Relaxed crystal structures

K2ZrF6 (C2/c), relaxed in r2SCAN:
{"group": "C2/c", "cell": {"a": 6.553, "b": 11.372, "c": 6.94, "beta": 91}, "sites": [["K", "8f", 0.0238, 0.157, 0.0031], ["Zr", "4e", 0, 0.4531, 0.25], ["F", "8f", 0.0397, 0.4004, 0.9547], ["F", "8f", 0.1909, 0.3073, 0.2802], ["F", "8f", 0.2091, 0.0152, 0.2856]]}

Na2ZrF6 (Immm), relaxed in r2SCAN:
{"group": "Immm", "cell": {"a": 3.764, "b": 11.032, "c": 5.373}, "sites": [["Zr", "2a", 0, 0, 0], ["Na", "4g", 0, 0.329, 0], ["F", "4j", 0.5, 0, 0.2157], ["F", "8l", 0, 0.1475, 0.2355]]}

Na2ZrF6 (C2/c), relaxed in r2SCAN:
{"group": "C2/c", "cell": {"a": 11.776, "b": 5.517, "c": 7.525, "beta": 108.38}, "sites": [["Na", "8f", 0.1871, 0.0136, 0.0939], ["Zr", "4e", 0, 0.4998, 0.25], ["F", "8f", 0.0591, 0.3256, 0.0249], ["F", "8f", 0.1334, 0.2618, 0.3691], ["F", "8f", 0.1419, 0.2747, 0.763]]}

Na2ZrF6 (Pmn21), relaxed in r2SCAN:
{"group": "Pmn2_1", "cell": {"a": 10.547, "b": 5.429, "c": 4.07}, "sites": [["Na", "4b", 0.1677, 0.225, 0], ["Zr", "2a", 0, 0.7472, 0.4843], ["F", "2a", 0, 0.4468, 0.1948], ["F", "2a", 0, 0.8893, 0.9925], ["F", "4b", 0.1403, 0.0139, 0.4841], ["F", "4b", 0.1509, 0.565, 0.6691]]}

Na2ZrF6 (P-1), relaxed in r2SCAN:
{"group": "P-1", "cell": {"a": 5.525, "b": 5.388, "c": 8.762, "alpha": 66.96, "beta": 93.91, "gamma": 90.53}, "sites": [["Zr", "2i", 0.175, 0.9267, 0.1946], ["Na", "2i", 0.6693, 0.3802, 0.185], ["Na", "2i", 0.7638, 0.7576, 0.511], ["F", "2i", 0.127, 0.8365, 0.9778], ["F", "2i", 0.3525, 0.2419, 0.0398], ["F", "2i", 0.3843, 0.5879, 0.272], ["F", "2i", 0.4341, -0.0106, 0.3534], ["F", "2i", -0.0141, 0.0993, 0.3227], ["F", "2i", -0.0713, 0.6351, 0.3089]]}

K2ZrF6 (Pmn21), relaxed in r2SCAN:
{"group": "Pmn2_1", "cell": {"a": 11.607, "b": 6.176, "c": 4.153}, "sites": [["K", "4b", 0.1652, 0.2288, 0], ["Zr", "2a", 0, 0.7415, 0.4943], ["F", "2a", 0, 0.4693, 0.2259], ["F", "2a", 0, 0.8518, 1.0024], ["F", "4b", 0.1234, 0.9831, 0.4906], ["F", "4b", 0.1397, 0.5837, 0.6699]]}

RbNaZrF6 (P3m1), relaxed in PBEsol:
{"group": "P3m1", "cell": {"a": 6.019, "c": 4.721}, "sites": [["Rb", "1b", "1/3", "2/3", 0.71], ["Na", "1c", "2/3", "1/3", 0.4776], ["Zr", "1a", 0, 0, 0.0084], ["F", "3d", 0.162, 0.838, 0.2314], ["F", "3d", 0.841, 0.159, 0.7586]]}

Ag2ZrF6 (Pmn21), relaxed in r2SCAN:
{"group": "Pmn2_1", "cell": {"a": 10.882, "b": 5.84, "c": 4.093}, "sites": [["Ag", "4b", 0.1628, 0.2218, 0], ["Zr", "2a", 0, 0.7405, 0.5107], ["F", "2a", 0, 0.4511, 0.2428], ["F", "2a", 0, 0.8579, 1.0182], ["F", "4b", 0.1304, 0.0013, 0.5041], ["F", "4b", 0.149, 0.5796, 0.6957]]}

Na2ZrF6 (P-62m), relaxed in PBEsol:
{"group": "P-62m", "cell": {"a": 5.858, "c": 3.43}, "sites": [["Na", "2c", "1/3", "2/3", 0], ["Zr", "1b", 0, 0, 0.5], ["F", "3f", 0.2401, 0, 0], ["F", "3g", 0.6473, 0, 0.5]]}

Na2ZrF6 (Pmn21), relaxed in PBEsol:
{"group": "Pmn2_1", "cell": {"a": 10.632, "b": 5.485, "c": 4.066}, "sites": [["Na", "4b", 0.1678, 0.2266, 0], ["Zr", "2a", 0, 0.7455, 0.4821], ["F", "2a", 0, 0.4472, 0.1956], ["F", "2a", 0, 0.8833, 0.9912], ["F", "4b", 0.1383, 0.0101, 0.4825], ["F", "4b", 0.1497, 0.5659, 0.6657]]}
